Relaxed structures: Fd-3m MgCu2(100) on Fm-3m Th(100)

1 cell of MgCu2(100) on 2 of Th(100), with [01-1] along [001]; the film is strained by +2.3% and +2.3% in the plane and −2.1% along its normal. The learned potential PET-MAD placed the film on the substrate, for up to three pairs of terminations. DFT then relaxed up to 6 Å on each side of the interface, with the rest of the substrate held and the rest of the film rigid, and the same atoms of each slab alone.

The interface (14 Cu, 7 Mg and 10 Th atoms), relaxed in r2SCAN+rVV10:
31
Lattice="3.551 3.551 0 -3.551 3.551 0 0 0 35.84" pbc="T T F"
Th 0.003 0.007 6.686
Th 0.003 3.558 6.686
Th -1.775 1.78 9.004
Th 1.776 1.78 9.004
Th 0 0 11.354
Th 0 3.551 11.354
Th 1.786 1.792 13.847
Th -1.755 1.788 13.888
Th -3.529 3.56 16.11
Th 0.042 3.575 16.907
Cu -2.579 4.49 18.562
Cu -0.805 6.262 18.595
Mg -1.707 1.809 19.26
Cu 0.945 2.723 20.203
Cu -0.791 4.459 20.202
Mg -3.464 3.601 21.052
Cu -0.807 2.706 21.901
Cu 0.971 4.484 21.9
Mg -1.69 5.375 22.74
Cu -0.804 0.934 23.608
Cu -2.579 2.709 23.608
Mg 0.082 3.596 24.436
Cu -2.577 4.488 25.279
Cu -0.806 6.257 25.28
Mg -1.693 1.823 26.115
Cu 0.969 2.708 26.971
Cu -0.809 4.483 26.974
Mg -3.472 3.595 27.792
Cu -0.819 2.695 28.635
Cu 0.985 4.499 28.631
Mg -1.698 5.37 29.381

The strained slab of Fd-3m MgCu2(100) alone (14 Cu and 7 Mg atoms), relaxed in r2SCAN+rVV10:
21
Lattice="3.551 3.551 0 -3.551 3.551 0 0 0 24" pbc="T T F"
Cu -2.567 4.476 6.651
Cu -0.708 6.336 6.651
Mg -1.638 1.855 7.224
Cu 1.015 2.754 8.181
Cu -0.738 4.507 8.181
Mg -3.413 3.63 9.021
Cu -0.751 2.741 9.86
Cu 1.027 4.519 9.861
Mg -1.637 5.405 10.713
Cu -0.749 0.967 11.565
Cu -2.525 2.742 11.565
Mg 0.137 3.629 12.393
Cu -2.522 4.521 13.236
Cu -0.751 6.29 13.237
Mg -1.638 1.856 14.072
Cu 1.023 2.741 14.928
Cu -0.754 4.516 14.931
Mg -3.417 3.629 15.749
Cu -0.765 2.729 16.591
Cu 1.039 4.532 16.588
Mg -1.643 5.403 17.338

The interface (14 Cu, 7 Mg and 10 Th atoms), relaxed in r2SCAN+rVV10:
31
Lattice="3.551 3.551 0 -3.551 3.551 0 0 0 35.84" pbc="T T F"
Th 0.003 0.007 6.873
Th 0.003 3.558 6.873
Th -1.775 1.78 9.19
Th 1.776 1.78 9.19
Th 0 0 11.541
Th 0 3.551 11.541
Th -1.773 1.777 14.004
Th -1.773 5.328 14.051
Th 0.005 3.55 16.491
Th -3.547 3.552 16.585
Mg -1.767 5.325 18.676
Cu -0.912 2.623 19.13
Cu 0.938 4.473 19.127
Mg -3.538 3.546 20.144
Cu 0.872 2.69 20.945
Cu -0.845 4.407 20.943
Mg -1.762 1.772 21.779
Cu -2.646 4.439 22.631
Cu -0.877 6.207 22.632
Mg 0.014 3.548 23.484
Cu -0.873 0.884 24.34
Cu -2.649 2.66 24.34
Mg -1.762 5.322 25.161
Cu -0.875 2.66 26.021
Cu 0.903 4.439 26.021
Mg -3.538 3.548 26.829
Cu 0.896 2.667 27.691
Cu -0.869 4.431 27.691
Mg -1.763 1.778 28.598
Cu -2.694 4.393 29.235
Cu -0.828 6.259 29.235

The strained slab of Fd-3m MgCu2(100) alone (14 Cu and 7 Mg atoms), relaxed in r2SCAN+rVV10:
21
Lattice="3.551 3.551 0 -3.551 3.551 0 0 0 24" pbc="T T F"
Mg -1.759 5.322 6.64
Cu -0.897 2.629 7.39
Cu 0.934 4.46 7.39
Mg -3.533 3.545 8.2
Cu 0.906 2.657 9.047
Cu -0.87 4.433 9.046
Mg -1.758 1.769 9.898
Cu -2.643 4.433 10.747
Cu -0.87 6.206 10.748
Mg 0.019 3.544 11.599
Cu -0.868 0.881 12.444
Cu -2.644 2.656 12.444
Mg -1.757 5.319 13.265
Cu -0.87 2.656 14.126
Cu 0.908 4.436 14.125
Mg -3.533 3.544 14.933
Cu 0.9 2.663 15.795
Cu -0.864 4.428 15.795
Mg -1.758 1.774 16.702
Cu -2.689 4.39 17.34
Cu -0.824 6.255 17.34
